Relaxed surfaces of CuInTe2 (P-4m2)

Miller indices refer to the conventional cell with roughly a = 4.4 Å, c = 6.2 Å. A slab's termination, or an adsorbate's site, needn't be the most stable one. Unless it was free, the lattice is the bulk crystal's, which may come from another functional.

A (112) slab (7 Cu, 7 In and 14 Te atoms), relaxed in r2SCAN+rVV10:
28
Lattice="6.2082 0 0 0 8.7693 0 0 0 27.783" pbc="T T F"
Te 1.421 4.602 7.098
Te 1.568 8.7 7.127
In 2.672 2.354 7.924
Cu 2.697 6.591 7.925
Cu 0.243 4.353 9.362
Te 4.733 6.338 9.371
In 0.032 8.684 9.477
Te 4.809 2.348 9.691
Te 1.625 4.237 11.552
Cu 3.185 2.187 11.692
In 3.181 6.572 11.7
Te 1.617 0.135 11.815
Te 4.729 2.016 13.75
In 0.06 4.364 13.892
Cu 0.095 8.748 13.892
Te 4.729 6.711 14.033
Te 1.617 8.592 15.968
In 3.181 2.156 16.083
Cu 3.185 6.541 16.091
Te 1.625 4.491 16.231
Te 4.809 6.38 18.092
In 0.032 0.044 18.306
Te 4.733 2.39 18.412
Cu 0.243 4.374 18.421
Cu 2.697 2.136 19.858
In 2.672 6.374 19.859
Te 1.568 0.028 20.656
Te 1.421 4.126 20.685

A (001) slab (6 Cu, 6 In and 12 Te atoms), relaxed in r2SCAN+rVV10:
24
Lattice="6.2082 0 0 0 6.2082 0 0 0 32.9202" pbc="T T F"
Cu 0 0 8.481
Te 1.707 1.707 8.484
Te 4.501 4.501 8.484
In 3.104 0 10.254
In 0 3.104 10.254
Te 4.667 1.541 12.021
Te 1.541 4.667 12.021
Cu 3.104 3.104 13.341
Cu 0 0 13.382
Te 1.558 1.558 14.707
Te 4.65 4.65 14.707
In 3.104 0 16.46
In 0 3.104 16.46
Te 4.662 1.546 18.213
Te 1.546 4.662 18.213
Cu 3.104 3.104 19.539
Cu 0 0 19.579
Te 1.563 1.563 20.9
Te 4.646 4.646 20.9
In 3.104 0 22.666
In 0 3.104 22.666
Te 4.811 1.397 24.437
Cu 3.104 3.104 24.439
Te 1.397 4.811 24.437

A (100) slab (8 Cu, 8 In and 16 Te atoms), relaxed in r2SCAN+rVV10:
32
Lattice="4.3898 0 0 0 12.3868 0 0 0 31.8994" pbc="T T F"
Te 0 4.776 6.716
In 2.195 4.216 8.312
Te 2.195 7.424 9.093
Cu 0 5.925 9.181
Te 2.195 1.55 9.358
Cu 0 0.519 10.017
In 2.195 9.065 11.32
Te 0 10.885 11.522
Te 0 4.737 11.551
In 2.195 2.978 11.81
Cu 0 6.149 13.712
Te 2.195 7.481 13.672
Cu 0 12.157 13.77
Te 2.195 1.123 13.867
Te 0 4.717 15.872
In 2.195 9.16 15.9
In 2.195 2.966 16
Te 0 10.91 16.027
Te 2.195 7.316 18.033
Cu 0 5.963 18.129
Te 2.195 1.288 18.228
Cu 0 12.342 18.188
In 2.195 9.171 20.089
Te 0 10.93 20.349
Te 0 4.692 20.377
In 2.195 2.872 20.579
Cu 0 6.713 21.882
Te 2.195 7.743 22.542
Cu 0 12.119 22.719
Te 2.195 1.23 22.806
In 2.195 10.41 23.587
Te 0 10.97 25.183

A (101) slab (8 Cu, 8 In and 16 Te atoms), relaxed in r2SCAN+rVV10 with the first 16 atoms held:
32
Lattice="7.5914 0 0 0 8.7797 0 0 0 26.0978" pbc="T T F"
Cu 5.053 0 10.751
In 1.257 2.195 10.751
Cu 5.053 4.39 10.751
In 1.257 6.585 10.751
Te 6.149 2.195 11.529
Te 6.149 6.585 11.529
Te 2.687 0 11.765
Te 2.687 4.39 11.765
Cu 2.514 0 14.333
In 6.31 2.195 14.333
Cu 2.514 4.39 14.333
In 6.31 6.585 14.333
Te 3.611 2.195 15.11
Te 3.611 6.585 15.11
Te 0.149 0 15.346
Te 0.149 4.39 15.346
In 3.84 2.196 6.13
Cu 0.068 0.052 7.919
Te 1.351 2.195 7.946
Cu 0.069 4.337 7.919
Te 1.181 6.585 7.884
In 3.998 6.586 7.963
Te 5.192 0.235 8.164
Te 5.192 4.157 8.163
Cu 7.496 4.392 17.923
Cu 7.496 8.777 17.923
In 3.649 2.195 17.967
In 3.649 6.585 17.964
Te 0.958 2.195 18.732
Te 0.961 6.585 18.742
Te 5.105 0 18.943
Te 5.105 4.39 18.943

A (213) slab (8 Cu, 8 In and 16 Te atoms), relaxed in r2SCAN+rVV10 with the first 13 atoms held:
32
Lattice="8.7693 0 0 2.1975 9.5669 0 0 0 24.7949" pbc="T T F"
Te 8.62 4.063 10.23
Te 4.524 3.997 10.512
In 2.187 8.562 11.438
Cu 6.572 8.562 11.438
Te 6.422 0.539 11.653
Te 2.326 0.473 11.934
Cu 4.374 5.038 12.861
In 8.759 5.038 12.861
Te 6.422 6.582 13.076
Te 2.326 6.516 13.357
Cu 2.177 1.514 14.283
In 6.561 1.514 14.283
Te 4.225 3.058 14.498
Te 2.248 1.73 7.316
Te 6.913 1.892 7.393
Cu 0.138 0.441 7.83
In 4.668 0.501 7.928
In 4.432 5.928 8.42
Te 2.172 7.671 8.717
Te 6.743 7.544 9.07
Cu 8.92 6.322 9.212
Cu 6.504 2.446 9.887
In 2.176 2.52 10.02
Te 8.913 2.998 14.738
In 6.536 7.788 15.692
Cu 2.259 7.584 15.75
Te 4.219 9.233 16.043
Te 8.953 9.113 16.21
Cu 8.702 4.689 16.562
In 4.236 4.829 16.664
Te 6.667 5.695 17.626
Te 1.912 5.811 17.609

A (311) slab (8 Cu, 8 In and 16 Te atoms), relaxed in r2SCAN+rVV10 with the first 12 atoms held:
32
Lattice="7.5914 0 0 0.0241 11.6065 0 0 0 24.8827" pbc="T T F"
Te 1.442 6.525 10.646
In 6.334 5.806 10.94
Te 7.443 10.89 11.234
Cu 5.077 9.951 11.617
Te 6.495 3.21 12
In 3.796 2.491 12.294
Te 4.904 7.574 12.588
Cu 2.539 6.636 12.972
Te 3.98 11.501 13.355
In 1.281 10.782 13.649
Te 2.366 4.259 13.943
Cu 7.591 3.321 14.326
Te 7.303 9.834 7.163
Te 6.717 1.045 7.734
Cu 5.597 8.347 8.188
Te 5.28 5.848 8.355
In 4.249 0.779 8.932
Te 3.828 9.709 9.348
Cu 3.125 5.108 9.398
In 1.069 9.088 9.538
Te 2.401 2.68 9.77
Cu 7.477 1.612 10.157
Te 1.329 8.141 14.625
In 6.144 7.522 15.129
Te 7.488 0.938 15.332
Cu 5.062 0.031 15.764
In 4.198 3.581 15.959
Te 6.595 4.91 16.106
Cu 2.867 9.005 16.348
Te 5.203 9.331 16.971
In 1.768 11.181 17.317
Te 3.992 1.513 17.637

A (201) slab (7 Cu, 7 In and 14 Te atoms), relaxed in r2SCAN+rVV10 with the first 10 atoms held:
28
Lattice="4.3898 0 0 0 13.1417 0 0 0 28.3729" pbc="T T F"
Te 2.195 12.942 11.757
In 2.195 8.023 12.342
Te 0 9.675 12.928
Cu 0 4.371 13.377
Te 2.195 5.638 13.826
In 2.195 0.719 14.411
Te 0 2.371 14.996
Cu 0 10.209 15.445
Te 2.195 11.476 15.894
In 2.195 6.557 16.48
Te 2.195 1.726 7.378
Cu 0 0.602 7.726
In 2.195 9.685 8.536
Te 0 11.408 8.705
Te 2.195 7.065 9.615
Cu 0 5.913 9.856
In 2.195 2.107 10.094
Te 0 3.683 10.931
Cu 0 11.666 11.291
Te 0 8.207 17.103
Cu 0 2.743 17.551
Te 2.195 4.103 17.928
In 2.195 12.314 18.65
Te 0 0.837 19.231
Cu 0 8.831 19.636
In 2.195 5.675 20.181
Te 2.195 10.05 20.227
Te 0 6.818 21.376

A (210) slab (14 Cu, 14 In and 28 Te atoms), relaxed in r2SCAN+rVV10:
56
Lattice="9.816 0 0 0 12.3868 0 0 0 28.0824" pbc="T T F"
Te 6.293 11.498 7.329
In 1.786 8.288 7.625
Te 8.447 0.918 7.947
Te 8.774 7.522 7.983
Cu 4.3 12.002 8.72
Te 1.746 4.618 8.775
Cu 3.28 6.529 8.874
Te 1.958 11.062 8.985
In 7.122 9.397 9.088
In 7.154 2.61 9.701
Cu 0.138 6.296 9.928
Cu 9.718 0.014 10.026
Te 5.003 7.757 10.16
Te 4.734 1.49 10.323
In 2.713 3.397 11.026
Te 7.94 4.911 11.029
In 2.945 9.48 11.07
Te 7.884 11.039 11.231
Te 0.918 1.417 11.981
Cu 5.932 6.202 12.02
Te 1.047 7.593 12.019
Cu 5.897 0.041 12.12
Te 3.924 4.942 13.026
In 8.832 3.159 13.107
In 8.925 9.28 13.137
Te 3.884 11.16 13.11
Cu 1.896 0.154 14.02
Te 6.872 7.57 14
Te 6.87 1.377 14.083
Cu 2.03 6.347 14.062
In 4.818 3.086 14.945
Te 0.042 4.966 14.973
In 4.91 9.352 14.976
Te 0.003 11.135 15.056
Cu 7.845 6.234 15.963
Cu 7.81 0.009 16.062
Te 2.879 1.4 16.063
Te 3.008 7.61 16.101
Te 5.859 4.846 16.851
In 0.982 3.287 17.012
In 1.213 9.591 17.056
Te 5.802 11.105 17.054
Te 9.008 7.683 17.759
Te 8.74 1.564 17.922
Cu 4.024 6.208 18.056
Cu 3.788 0.102 18.155
In 6.589 8.803 18.381
In 6.621 3.203 18.994
Te 1.968 4.869 19.097
Cu 0.646 0.336 19.208
Te 2.18 10.811 19.307
Cu 9.443 5.808 19.363
Te 4.968 1.329 20.1
Te 5.295 7.112 20.135
In 2.14 2.094 20.458
Te 7.449 5.305 20.754

A (302) slab (8 Cu, 8 In and 16 Te atoms), relaxed in r2SCAN+rVV10 with the first 12 atoms held:
32
Lattice="4.3898 0 0 0 20.5501 0 0 0 25.0114" pbc="T T F"
Cu 0 18.675 11.139
Te 0 3.447 11.226
Te 2.195 19.89 11.713
In 2.195 14.937 11.801
Cu 0 11.199 12.462
Te 0 16.522 12.549
Te 2.195 12.415 13.036
In 2.195 7.462 13.124
Cu 0 3.724 13.785
Te 0 9.046 13.872
Te 2.195 4.94 14.359
In 2.195 20.537 14.447
Te 2.195 1.869 7.563
Cu 0 0.7 7.902
Te 0 18.764 8.201
In 2.195 9.585 8.794
Te 2.195 14.727 8.962
Cu 0 13.537 9.288
In 2.195 17.556 9.438
Te 0 11.114 9.901
In 2.195 1.879 10.306
Te 2.195 7.015 10.303
Cu 0 5.806 10.404
Cu 0 16.948 15.144
Te 0 1.574 15.185
In 2.195 13.097 15.848
Te 2.195 18.112 15.781
Cu 0 9.493 16.443
Te 0 14.726 16.465
In 2.195 6.338 16.731
Te 2.195 10.653 17.137
Te 0 7.352 18.034

A (214) slab (9 Cu, 9 In and 18 Te atoms), relaxed in r2SCAN+rVV10 with the first 16 atoms held:
36
Lattice="9.816 0 0 3.9264 10.0012 0 0 0 24.9945" pbc="T T F"
Cu 3.926 6.166 10.37
Te 4.908 8.54 10.53
Te 5.89 4.563 10.817
In 4.908 1.936 10.978
Cu 9.816 7.707 11.585
Te 6.871 0.08 11.746
Te 11.779 6.104 12.033
In 10.798 3.477 12.193
Cu 5.89 9.249 12.801
Te 2.945 1.621 12.962
Te 7.853 7.646 13.249
In 6.871 5.019 13.409
Cu 7.853 0.789 14.017
Te 8.834 3.163 14.177
Te 3.926 9.187 14.464
In 2.945 6.56 14.625
Te 11.905 9.926 7.091
Te 3.394 5.437 7.898
In 11.404 7.414 7.942
Te 4.144 1.521 8.261
Cu 2.394 3.272 8.595
In 7.167 9.087 9.083
Te 8.937 6.956 9.215
Te 9.915 2.977 9.542
In 8.784 0.398 9.694
Cu 8.111 4.656 9.748
Te 4.802 4.505 15.226
Cu 3.83 1.948 15.424
In 9.067 8.178 15.787
Te 6.041 0.757 15.856
Cu 10.417 3.95 15.949
In 5.688 9.874 16.511
Cu 5.955 6.128 16.6
Te 10.927 6.295 16.69
Te 2.082 2.429 17.253
Te 7.065 7.878 17.839

A (312) slab (9 Cu, 9 In and 18 Te atoms), relaxed in r2SCAN+rVV10 with the first 16 atoms held:
36
Lattice="8.7693 0 0 -0.0209 10.7443 0 0 0 25.9077" pbc="T T F"
Te 0.149 1.019 10.97
Te 4.246 0.783 11.137
Cu 0 3.587 11.054
In 4.385 3.587 11.054
Te 6.721 4.602 12.237
In 2.187 7.17 12.32
Cu 6.572 7.17 12.32
Te 2.048 4.366 12.404
Te 4.524 8.185 13.504
In 0.01 0.009 13.587
Cu 4.395 0.009 13.587
Te 8.62 7.949 13.671
Te 2.347 1.023 14.77
Te 6.443 0.787 14.937
Cu 2.198 3.591 14.854
In 6.582 3.591 14.854
Te 6.805 0.891 7.028
Cu 6.482 3.134 7.975
Te 4.349 4.393 8.392
Te 0.014 4.061 8.486
Cu 4.352 6.724 9.166
In 8.618 6.654 9.174
In 6.573 0.149 9.61
Te 2.258 8.073 9.59
Te 6.351 8.031 9.9
Cu 2.128 10.442 10.337
Te 0.143 4.563 16.071
Cu 0.007 7.148 16.138
In 4.492 7.159 16.142
Te 4.271 4.325 16.258
In 1.433 10.433 17.09
Cu 7.219 10.445 17.119
Te 2.107 7.811 17.534
Te 6.766 8 17.479
In 7.377 3.833 18.573
Te 8.569 0.956 18.839

A (110) slab (10 Cu, 10 In and 20 Te atoms), relaxed in r2SCAN+rVV10:
40
Lattice="6.2082 0 0 0 12.3868 0 0 0 29.8605" pbc="T T F"
Te 5.262 8.207 7.256
Te 0.946 10.373 7.256
In 3.104 3.097 8.02
In 3.104 9.29 8.798
Cu 5.85 6.744 9.173
Cu 0.358 11.836 9.173
Te 1.613 1.41 10.12
Te 4.595 4.783 10.12
Te 1.688 7.487 10.425
Te 4.52 11.093 10.425
In 0 3.097 11.705
In 0 9.29 11.829
Cu 2.966 0.146 11.894
Cu 3.242 6.048 11.894
Te 4.65 1.393 13.355
Te 1.558 4.8 13.355
Te 4.701 7.518 13.404
Te 1.507 11.062 13.404
Cu 6.133 0 14.93
Cu 0.075 6.193 14.93
In 3.104 9.29 14.903
In 3.104 3.097 14.958
Te 1.507 1.325 16.456
Te 4.701 4.869 16.456
Te 1.558 7.587 16.505
Te 4.65 10.994 16.505
In 0 3.097 18.032
Cu 3.242 6.339 17.967
Cu 2.966 12.241 17.967
In 0 9.29 18.156
Te 4.52 1.294 19.435
Te 1.688 4.899 19.435
Te 4.595 7.604 19.741
Te 1.613 10.977 19.741
Cu 0.358 0.551 20.687
Cu 5.85 5.643 20.687
In 3.104 3.097 21.062
In 3.104 9.29 21.841
Te 0.946 2.013 22.605
Te 5.262 4.18 22.605

A (221) slab (14 Cu, 14 In and 28 Te atoms), relaxed in r2SCAN+rVV10 with the first 22 atoms held:
56
Lattice="12.4164 0 0 3.1041 12.7698 0 0 0 24.8785" pbc="T T F"
Te 7.76 6.934 10.508
Te 13.968 6.934 10.508
In 6.208 2.249 10.934
In 12.416 2.249 10.934
Te 4.656 10.334 11.36
Te 10.864 10.334 11.36
Cu 3.104 5.253 11.686
Cu 9.312 5.253 11.686
Te 4.656 0.172 12.013
Te 10.864 0.172 12.013
In 6.208 8.257 12.439
In 12.416 8.257 12.439
Te 1.552 3.572 12.865
Te 7.76 3.572 12.865
Cu 3.104 11.261 13.192
Cu 9.312 11.261 13.192
Te 4.656 6.18 13.519
Te 10.864 6.18 13.519
In 3.104 1.495 13.945
In 9.312 1.495 13.945
Te 7.76 9.58 14.371
Te 13.968 9.58 14.371
Te 11.226 7.976 7.528
Te 5.256 8.442 7.642
Te 7.208 10.509 8.194
Te 13.571 10.865 8.163
In 1.857 4.215 8.318
Cu 15.179 12.768 8.328
In 10.038 1.581 8.407
Te 7.42 0.709 8.926
Cu 12.131 6.124 8.938
Te 1.747 1.12 9.022
Cu 5.671 6.519 9.169
In 9.363 8.959 9.318
In 3.059 9.157 9.354
Te 4.565 4.324 9.734
Te 10.716 4.183 9.782
Cu 6.28 11.892 10.138
Cu 12.373 12.047 10.153
Cu 6.2 4.478 14.762
Cu 12.336 4.486 14.769
Te 10.795 12.214 15.121
Te 4.533 12.307 15.066
In 3.065 7.432 15.523
In 9.283 7.401 15.499
Cu 5.667 10.143 15.679
Te 11.053 2.494 15.886
Cu 12.103 10.191 15.944
Te 4.398 2.986 15.953
In 7.051 2.115 16.422
Cu 9.06 3.826 16.431
Te 7.462 5.675 16.715
Te 13.322 5.975 16.683
In 14.892 11.104 17.064
Te 11.486 8.115 17.254
Te 4.505 8.822 17.443

A (301) slab (8 Cu, 8 In and 16 Te atoms), relaxed in r2SCAN+rVV10 with the first 13 atoms held:
32
Lattice="4.3898 0 0 0 19.0918 0 0 0 24.7115" pbc="T T F"
Te 2.195 13.363 10.327
Te 0 4.215 10.421
In 2.195 8.537 11.442
Cu 0 18.082 11.442
Te 2.195 0.299 11.751
Te 0 10.242 11.845
Cu 0 5.018 12.866
In 2.195 14.564 12.866
Te 2.195 6.326 13.175
Te 0 16.27 13.269
In 2.195 1.5 14.29
Cu 0 11.046 14.29
Te 2.195 12.354 14.599
Te 2.195 1.753 7.209
Te 0 11.601 7.152
Cu 0 0.731 7.768
In 2.195 10.47 8.458
Te 0 17.488 8.726
Te 2.195 7.603 8.783
Cu 0 6.448 9.271
Cu 0 11.85 9.796
In 2.195 2.478 9.863
In 2.195 16.222 9.906
Te 0 3.221 14.634
Cu 0 17.296 15.696
In 2.195 7.566 15.752
Te 0 9.286 16.142
Te 2.195 18.558 16.151
Cu 0 4.676 16.683
In 2.195 14.174 16.656
Te 2.195 5.477 17.574
Te 0 15.487 17.648

A (210) slab (7 Cu, 7 In and 14 Te atoms), relaxed in r2SCAN+rVV10 with the first 12 atoms held:
28
Lattice="6.1934 0 0 0 9.816 0 0 0 29.064" pbc="T T F"
Te 1.344 0 12.078
In 3.097 4.908 12.078
Te 4.849 2.945 13.06
Cu 0 7.853 13.06
In 3.097 0.982 14.041
Te 1.344 5.89 14.041
Cu 0 3.926 15.023
Te 4.849 8.834 15.023
Te 1.344 1.963 16.004
In 3.097 6.871 16.004
Cu 0 0 16.986
Te 4.849 4.908 16.986
Te 1.689 7.604 8.014
Te 4.908 1.031 9.051
Cu 5.914 8.545 9.201
Cu 0.514 6.171 9.688
In 3.071 9.018 9.971
Te 1.501 3.868 10.06
Cu 0.004 2.009 11.054
Te 4.802 6.95 11.152
In 3.023 2.903 17.984
Te 1.382 7.874 17.988
Te 4.95 1.1 19.003
Cu 0.065 5.885 19.02
In 3.634 8.554 19.449
Te 1.565 4.016 20.119
In 4.533 4.374 20.586
Te 5.196 7.16 21.151

A (310) slab (8 Cu, 8 In and 16 Te atoms), relaxed in r2SCAN+rVV10 with the first 12 atoms held:
32
Lattice="6.1934 0 0 0 13.8819 0 0 0 26.1396" pbc="T T F"
Cu 0 1.388 11.335
In 3.097 8.329 11.335
Te 4.849 6.247 12.029
Te 1.344 13.188 12.029
In 3.097 4.165 12.723
Cu 0 11.106 12.723
Te 4.849 2.082 13.417
Te 1.344 9.023 13.417
In 3.097 0 14.111
Cu 0 6.941 14.111
Te 1.344 4.859 14.805
Te 4.849 11.8 14.805
Te 1.68 11.577 7.703
Cu 0.166 13.277 8.526
In 4.401 4.153 9.118
Te 1.576 7.473 9.188
Cu 0.617 9.81 9.156
Te 4.675 0.96 9.302
In 3.123 12.551 9.838
Cu 0.383 5.549 10.299
Te 1.574 3.34 10.549
Te 4.862 10.419 10.671
In 3.071 9.732 15.505
Cu 6.028 2.894 15.558
Te 1.172 0.751 16.172
In 3.572 5.363 16.348
Te 4.968 7.718 16.309
Cu 6.184 12.445 16.912
In 3.46 1.041 17.659
Te 1.895 10.926 17.844
Te 4.892 3.402 17.855
Te 4.161 12.46 18.713

A (301) slab (8 Cu, 8 In and 16 Te atoms), relaxed in r2SCAN+rVV10 with the first 12 atoms held:
32
Lattice="4.3898 0 0 0 19.0918 0 0 0 26.1356" pbc="T T F"
In 2.195 8.537 11.442
Cu 0 18.082 11.442
Te 2.195 0.299 11.751
Te 0 10.242 11.845
Cu 0 5.018 12.866
In 2.195 14.564 12.866
Te 2.195 6.326 13.175
Te 0 16.27 13.269
In 2.195 1.5 14.29
Cu 0 11.046 14.29
Te 2.195 12.354 14.599
Te 0 3.205 14.693
Te 2.195 1.717 7.249
Cu 0 0.573 7.746
In 2.195 15.758 8.29
Te 2.195 7.632 8.834
Te 0 17.462 8.965
Cu 0 6.436 9.296
In 2.195 2.512 9.869
Te 2.195 13.536 10.251
Te 0 4.186 10.456
Cu 0 12.4 10.608
In 2.195 7.544 15.743
Cu 0 16.964 15.771
Te 2.195 18.352 16.064
Te 0 9.271 16.172
In 2.195 14.128 16.671
Cu 0 4.211 17.099
Te 2.195 5.478 17.607
Te 0 15.347 17.831
In 2.195 1.147 18.069
Te 0 2.408 19.109

A (301) slab (8 Cu, 8 In and 16 Te atoms), relaxed in r2SCAN+rVV10 with the first 12 atoms held:
32
Lattice="4.3898 0 0 0 19.0918 0 0 0 26.1356" pbc="T T F"
In 2.195 8.537 11.442
Cu 0 18.082 11.442
Te 2.195 0.299 11.751
Te 0 10.242 11.845
Cu 0 5.018 12.866
In 2.195 14.564 12.866
Te 2.195 6.326 13.175
Te 0 16.27 13.269
In 2.195 1.5 14.29
Cu 0 11.046 14.29
Te 2.195 12.354 14.599
Te 0 3.205 14.693
Te 2.195 1.64 7.266
Cu 0 0.521 7.768
In 2.195 15.729 8.206
Te 2.195 7.579 8.85
Te 0 17.414 8.985
Cu 0 6.423 9.304
In 2.195 2.5 9.867
Te 2.195 13.544 10.25
Te 0 4.174 10.46
Cu 0 12.406 10.611
In 2.195 7.536 15.749
Cu 0 16.971 15.769
Te 2.195 18.357 16.062
Te 0 9.267 16.168
In 2.195 14.124 16.673
Cu 0 4.199 17.099
Te 2.195 5.452 17.585
Te 0 15.353 17.825
In 2.195 1.126 18.095
Te 0 2.415 19.106

A (320) slab (9 Cu, 9 In and 18 Te atoms), relaxed in r2SCAN+rVV10 with the first 16 atoms held:
36
Lattice="6.1934 0 0 0 15.8278 0 0 0 27.124" pbc="T T F"
In 3.097 5.479 11.431
Te 4.849 13.393 11.431
Te 1.344 0.609 12.04
Cu 0 8.523 12.04
Te 4.849 3.653 12.649
In 3.097 11.566 12.649
Te 1.344 6.696 13.258
Cu 0 14.61 13.258
In 3.097 1.826 13.866
Te 4.849 9.74 13.866
Cu 0 4.87 14.475
Te 1.344 12.784 14.475
Te 4.849 0 15.084
In 3.097 7.914 15.084
Te 1.344 3.044 15.693
Cu 0 10.958 15.693
Te 1.72 13.758 8.262
Te 4.905 1.251 8.94
Cu 5.942 14.818 9.335
Te 1.768 3.966 9.5
Cu 0.573 12.492 10.074
In 3.093 15.357 10.081
Te 4.816 7.317 10.247
Cu 5.937 5.081 10.394
Cu 0.061 2.528 10.768
Te 1.486 10.248 10.819
Te 4.946 6.223 16.371
In 2.993 14.182 16.377
In 3.532 10.802 16.589
Cu 6.162 1.215 17.012
Te 1.403 9.159 17.023
In 3.566 3.933 17.102
Te 5.15 12.648 17.681
Te 1.415 15.327 18.298
Te 5.037 2.585 18.897
In 4.197 15.594 19.691

A (321) slab (9 Cu, 9 In and 18 Te atoms), relaxed in r2SCAN+rVV10 with the first 16 atoms held:
36
Lattice="8.7693 0 0 -2.2184 11.3926 0 0 0 24.8327" pbc="T T F"
In -0.01 5.91 10.495
Cu 4.374 5.91 10.495
Te 2.027 10.413 10.833
Te -2.069 10.691 10.754
Cu 0 1.692 11.689
In 4.385 1.692 11.689
Te 2.326 6.472 11.949
Te 6.422 6.194 12.027
Cu 2.177 8.865 12.884
In 6.561 8.865 12.884
Te 6.721 2.254 13.143
Te 2.048 1.975 13.222
In 2.187 4.647 14.079
Cu 6.572 4.647 14.079
Te 0.129 9.427 14.338
Te 4.225 9.149 14.417
Te -0.965 11.323 6.969
Te 7.173 0.272 7.089
Te 3.596 7.361 8.408
Te 0.744 7.736 8.366
Cu 6.605 2.185 8.568
In 2.17 1.784 8.871
Cu 0.014 10.269 9.21
In 4.365 9.961 9.317
Te 4.512 3.352 9.36
Te -0.139 3.236 9.602
Cu 2.169 0.447 15.334
In 6.522 0.541 15.438
Te -0.153 5.186 15.555
Te 4.528 4.741 15.651
Cu 3.942 7.105 15.738
In 1.463 7.71 16.402
Cu 0.342 2.985 16.541
Te 4.203 0.38 16.917
Te 0.104 0.581 16.891
In 2.813 2.915 17.557

A (302) slab (8 Cu, 8 In and 16 Te atoms), relaxed in r2SCAN+rVV10 with the first 12 atoms held:
32
Lattice="4.3898 0 0 0 20.5501 0 0 0 24.8369" pbc="T T F"
Cu 0 3.724 10.478
Te 0 9.046 10.565
Te 2.195 4.94 11.052
In 2.195 20.537 11.139
Cu 0 16.799 11.801
Te 0 1.571 11.888
Te 2.195 18.014 12.375
In 2.195 13.062 12.462
Cu 0 9.324 13.124
Te 0 14.646 13.211
Te 2.195 10.539 13.698
In 2.195 5.586 13.785
Te 0 4.079 7.726
In 2.195 15.214 8.053
Te 2.195 20.335 8.272
In 2.195 2.589 8.536
Cu 0 19.141 8.615
Te 0 16.728 9.24
In 2.195 7.465 9.65
Te 2.195 12.659 9.633
Cu 0 11.436 9.79
Cu 0 1.974 14.488
Te 0 7.187 14.482
Te 2.195 3.164 15.119
In 2.195 18.693 15.192
Cu 0 15.046 15.774
Te 0 20.32 15.832
Te 2.195 16.225 16.44
In 2.195 11.256 16.515
Cu 0 8.208 16.791
Te 0 12.869 17.165
Te 2.195 8.839 17.865
